Relaxed surfaces of NiTiF8 (Pnma)

Miller indices refer to the conventional cell with roughly a = 12.8 Å, b = 6.2 Å, c = 5.7 Å. A slab's termination, or an adsorbate's site, needn't be the most stable one. Unless it was free, the lattice is the bulk crystal's, which may come from another functional.

A (001) slab (64 F, 8 Ni and 8 Ti atoms), relaxed in r2SCAN+rVV10:
80
Lattice="6.211 0 0 0 12.7537 0 0 0 28.9841" pbc="T T F"
F 3.351 11.459 7.335
F 5.966 11.459 7.335
Ti 4.658 11.115 8.426
F 4.658 9.378 8.476
F 1.553 9.943 8.865
F 4.658 0.446 8.96
F 1.553 12.435 8.978
Ni 1.553 11.136 10.081
F 3.337 11.139 10.089
F 5.979 11.139 10.089
F 0.25 7.734 10.188
F 2.855 7.734 10.188
Ni 4.658 1.567 10.345
F 0.221 1.656 10.292
F 2.885 1.656 10.292
Ti 1.553 7.875 11.305
F 4.658 2.92 11.384
F 1.553 9.786 11.385
F 4.658 0.307 11.468
F 1.553 12.406 11.473
F 1.553 5.971 11.739
F 4.658 9.216 11.742
F 1.553 3.415 11.783
F 4.658 6.729 11.8
Ti 1.553 1.485 11.907
F 0.238 8.012 12.931
F 2.868 8.012 12.931
Ni 4.658 7.998 12.94
F 0.23 1.449 13.015
F 2.876 1.449 13.015
Ni 1.553 4.725 13.111
F 3.343 4.698 13.119
F 5.974 4.698 13.119
F 3.355 11.326 13.13
F 5.961 11.326 13.13
F 1.553 6.001 14.248
F 1.553 3.519 14.327
F 4.658 6.713 14.291
F 4.658 9.302 14.284
Ti 4.658 11.224 14.262
F 4.658 0.337 14.693
F 4.658 2.926 14.7
Ti 4.658 4.847 14.722
F 1.553 9.896 14.657
F 1.553 12.377 14.736
F 3.355 4.949 15.854
F 5.961 4.949 15.854
Ni 1.553 11.102 15.873
F 3.343 11.075 15.865
F 5.974 11.075 15.865
Ni 4.658 1.621 16.044
F 0.23 7.825 15.969
F 2.876 7.825 15.969
F 0.238 1.635 16.054
F 2.868 1.635 16.054
Ti 1.553 7.862 17.077
F 4.658 0.352 17.185
F 4.658 2.839 17.242
F 1.553 9.792 17.201
F 1.553 12.348 17.245
F 1.553 6.029 17.511
F 4.658 6.684 17.516
F 1.553 3.409 17.599
F 4.658 9.297 17.6
Ti 1.553 1.498 17.679
Ni 4.658 7.944 18.639
F 0.221 8.033 18.692
F 2.885 8.033 18.692
F 0.25 1.357 18.796
F 2.855 1.357 18.796
Ni 1.553 4.759 18.904
F 3.337 4.762 18.895
F 5.979 4.762 18.895
F 1.553 6.058 20.006
F 4.658 6.823 20.024
F 1.553 3.567 20.119
F 4.658 3.001 20.508
Ti 4.658 4.738 20.558
F 3.351 5.082 21.649
F 5.966 5.082 21.649

A (001) slab (96 F, 12 Ni and 12 Ti atoms), relaxed in r2SCAN+rVV10 with the first 50 atoms held:
120
Lattice="6.211 0 0 0 12.7537 0 0 0 34.7509" pbc="T T F"
Ti 4.658 11.248 14.246
F 1.553 3.514 14.331
F 1.553 5.997 14.276
F 4.658 6.738 14.314
F 4.658 9.32 14.307
F 4.658 0.361 14.67
F 4.658 2.944 14.677
Ti 4.658 4.871 14.738
F 1.553 9.891 14.653
F 1.553 12.374 14.708
F 3.354 4.947 15.867
F 5.962 4.947 15.867
Ni 1.553 11.106 15.856
F 3.344 11.09 15.85
F 5.973 11.09 15.85
Ni 4.658 1.647 16.011
F 0.238 1.664 16.017
F 2.867 1.664 16.017
F 0.249 7.807 16
F 2.857 7.807 16
Ti 1.553 7.882 17.129
F 4.658 0.38 17.159
F 4.658 2.863 17.214
F 1.553 9.81 17.191
F 1.553 12.392 17.198
F 4.658 9.239 17.537
Ti 1.553 1.505 17.622
F 1.553 3.433 17.56
F 1.553 6.015 17.553
F 4.658 6.757 17.592
F 0.238 8.041 18.733
F 2.867 8.041 18.733
Ni 4.658 8.024 18.739
F 0.249 1.43 18.751
F 2.857 1.43 18.751
Ni 1.553 4.73 18.895
F 3.344 4.713 18.901
F 5.973 4.713 18.901
F 3.354 11.323 18.884
F 5.962 11.323 18.884
F 1.553 5.997 20.043
Ti 4.658 11.248 20.013
F 1.553 3.514 20.098
F 4.658 6.738 20.081
F 4.658 9.32 20.074
F 4.658 0.361 20.437
F 4.658 2.944 20.444
F 1.553 9.891 20.42
Ti 4.658 4.871 20.505
F 1.553 12.374 20.475
F 3.351 11.466 7.34
F 5.966 11.466 7.34
Ti 4.658 11.123 8.431
F 4.658 9.386 8.483
F 1.553 9.952 8.874
F 4.658 0.46 8.959
F 1.553 12.444 8.979
Ni 1.553 11.149 10.085
F 3.338 11.152 10.094
F 5.979 11.152 10.094
F 0.25 7.748 10.209
F 2.855 7.748 10.209
Ni 4.658 1.583 10.341
F 0.221 1.673 10.288
F 2.885 1.673 10.288
Ti 1.553 7.892 11.327
F 4.658 2.937 11.38
F 1.553 9.804 11.395
F 4.658 0.324 11.465
F 1.553 12.424 11.472
F 1.553 3.433 11.785
F 1.553 5.989 11.764
F 4.658 6.747 11.824
F 4.658 9.233 11.761
Ti 1.553 1.505 11.9
F 0.23 1.463 13.009
F 2.876 1.463 13.009
F 0.239 8.031 12.952
F 2.867 8.031 12.952
Ni 4.658 8.018 12.963
Ni 1.553 4.734 13.127
F 3.343 4.713 13.134
F 5.974 4.713 13.134
F 3.355 11.336 13.115
F 5.962 11.336 13.115
F 3.355 4.959 21.636
F 5.962 4.959 21.636
Ni 1.553 11.111 21.624
F 3.343 11.089 21.617
F 5.974 11.089 21.617
F 0.23 7.84 21.742
F 2.876 7.84 21.742
Ni 4.658 1.641 21.788
F 0.239 1.654 21.799
F 2.867 1.654 21.799
F 4.658 0.37 22.927
Ti 1.553 7.882 22.85
F 4.658 2.856 22.989
F 1.553 9.81 22.966
F 1.553 12.366 22.987
F 1.553 6.047 23.279
F 4.658 6.701 23.286
Ti 1.553 1.515 23.424
F 1.553 3.427 23.356
F 4.658 9.314 23.371
Ni 4.658 7.96 24.41
F 0.25 1.371 24.541
F 2.855 1.371 24.541
F 0.221 8.05 24.463
F 2.885 8.05 24.463
Ni 1.553 4.772 24.666
F 3.338 4.775 24.657
F 5.979 4.775 24.657
F 1.553 6.067 25.772
F 4.658 6.837 25.792
F 1.553 3.575 25.877
F 4.658 3.009 26.268
Ti 4.658 4.746 26.32
F 3.351 5.089 27.411
F 5.966 5.089 27.411
